Relaxed structures: Fm-3m RbF(100) on Pm-3m KMgH3(100)

2 cells of RbF(100) on 2 of KMgH3(100), with [010] along [011]; the film is strained by +0.6% and +0.6% in the plane and +0.0% along its normal. The learned potential PET-MAD placed the film on the substrate, for up to three pairs of terminations. DFT then relaxed up to 6 Å on each side of the interface, with the rest of the substrate held and the rest of the film rigid, and the same atoms of each slab alone.

The interface (14 F, 30 H, 10 K, 10 Mg and 14 Rb atoms), relaxed in r2SCAN+rVV10:
78
Lattice="3.9735 3.9735 0 -3.9735 3.9735 0 0 0 53.76" pbc="T T F"
H 1.977 1.982 7.125
K -0.002 7.941 7.186
Mg -1.986 5.955 9.001
H -0.066 1.938 9.153
H -2.037 3.908 9.156
H 2.034 4.033 9.154
H 0.061 6.008 9.154
Mg 1.986 5.956 9.365
H 1.984 1.985 11.106
K -0.003 3.971 11.102
K 0 7.946 11.141
H 1.984 5.961 11.223
Mg -1.987 1.987 13.135
H 0 1.987 13.135
Mg 1.987 1.987 13.135
H -1.987 3.974 13.135
H 1.987 3.973 13.135
H 0 5.96 13.135
K 0 0 15.121
H -1.987 1.987 15.121
H 1.987 1.987 15.121
K 0 3.974 15.121
Mg -1.987 1.987 17.108
H 0 1.987 17.108
Mg 1.987 1.987 17.108
H -1.987 3.974 17.108
H 1.987 3.973 17.108
H 0 5.96 17.108
K 0 0 19.095
H -1.987 1.987 19.095
H 1.987 1.987 19.095
K 0 3.974 19.095
Mg -1.987 1.987 21.082
H 0 1.987 21.082
Mg 1.987 1.987 21.082
H -1.987 3.974 21.082
H 1.987 3.973 21.082
H 0 5.96 21.082
H -1.984 5.96 22.999
H -1.985 1.987 23.121
K -3.972 3.974 23.124
K 0.002 3.973 23.082
Mg -1.983 5.96 24.857
H 0.064 2.035 25.089
H 1.943 3.913 25.091
H -1.934 4.034 25.089
H -0.057 5.912 25.091
Mg -1.983 1.988 25.214
H -1.98 1.986 27.082
K 0.01 3.972 27.077
F 0.042 3.974 29.691
Rb -1.945 1.989 29.852
Rb -1.936 5.97 29.899
F -3.924 3.984 30.034
Rb 0.054 3.978 32.628
F -1.931 5.967 32.627
F -1.935 1.993 32.666
Rb -3.92 3.982 32.713
Rb -1.925 1.996 35.458
F -3.912 3.983 35.458
F 0.061 3.983 35.458
Rb -1.925 5.97 35.458
F -1.925 1.996 38.252
Rb -3.912 3.983 38.252
Rb 0.061 3.983 38.252
F -1.925 5.97 38.252
Rb -1.925 1.996 41.048
F -3.912 3.983 41.048
F 0.061 3.983 41.048
Rb -1.925 5.97 41.048
Rb -3.902 3.992 43.84
Rb 0.071 3.992 43.84
F -1.926 2.001 43.87
F -1.926 5.974 43.87
Rb -1.925 1.997 46.641
F -3.912 3.983 46.588
F 0.061 3.982 46.588
Rb -1.925 5.971 46.641

The strained slab of Fm-3m RbF(100) alone (14 F and 14 Rb atoms), relaxed in r2SCAN+rVV10:
28
Lattice="3.9735 3.9735 0 -3.9735 3.9735 0 0 0 30.24" pbc="T T F"
Rb -1.924 1.989 6.73
Rb -1.924 5.963 6.73
F -3.911 3.976 6.784
F 0.063 3.976 6.784
F -1.924 1.99 9.507
Rb -3.91 3.975 9.537
Rb 0.063 3.975 9.537
F -1.924 5.963 9.507
Rb -1.923 1.988 12.326
F -3.91 3.974 12.326
F 0.064 3.974 12.326
Rb -1.923 5.961 12.326
F -1.923 1.988 15.122
Rb -3.91 3.974 15.122
Rb 0.064 3.974 15.122
F -1.923 5.961 15.122
Rb -1.923 1.988 17.917
F -3.91 3.974 17.917
F 0.064 3.974 17.917
Rb -1.923 5.961 17.917
F -1.923 1.992 20.739
Rb -3.9 3.983 20.709
Rb 0.074 3.983 20.709
F -1.923 5.965 20.739
Rb -1.923 1.989 23.51
F -3.91 3.974 23.457
F 0.064 3.974 23.457
Rb -1.923 5.962 23.51
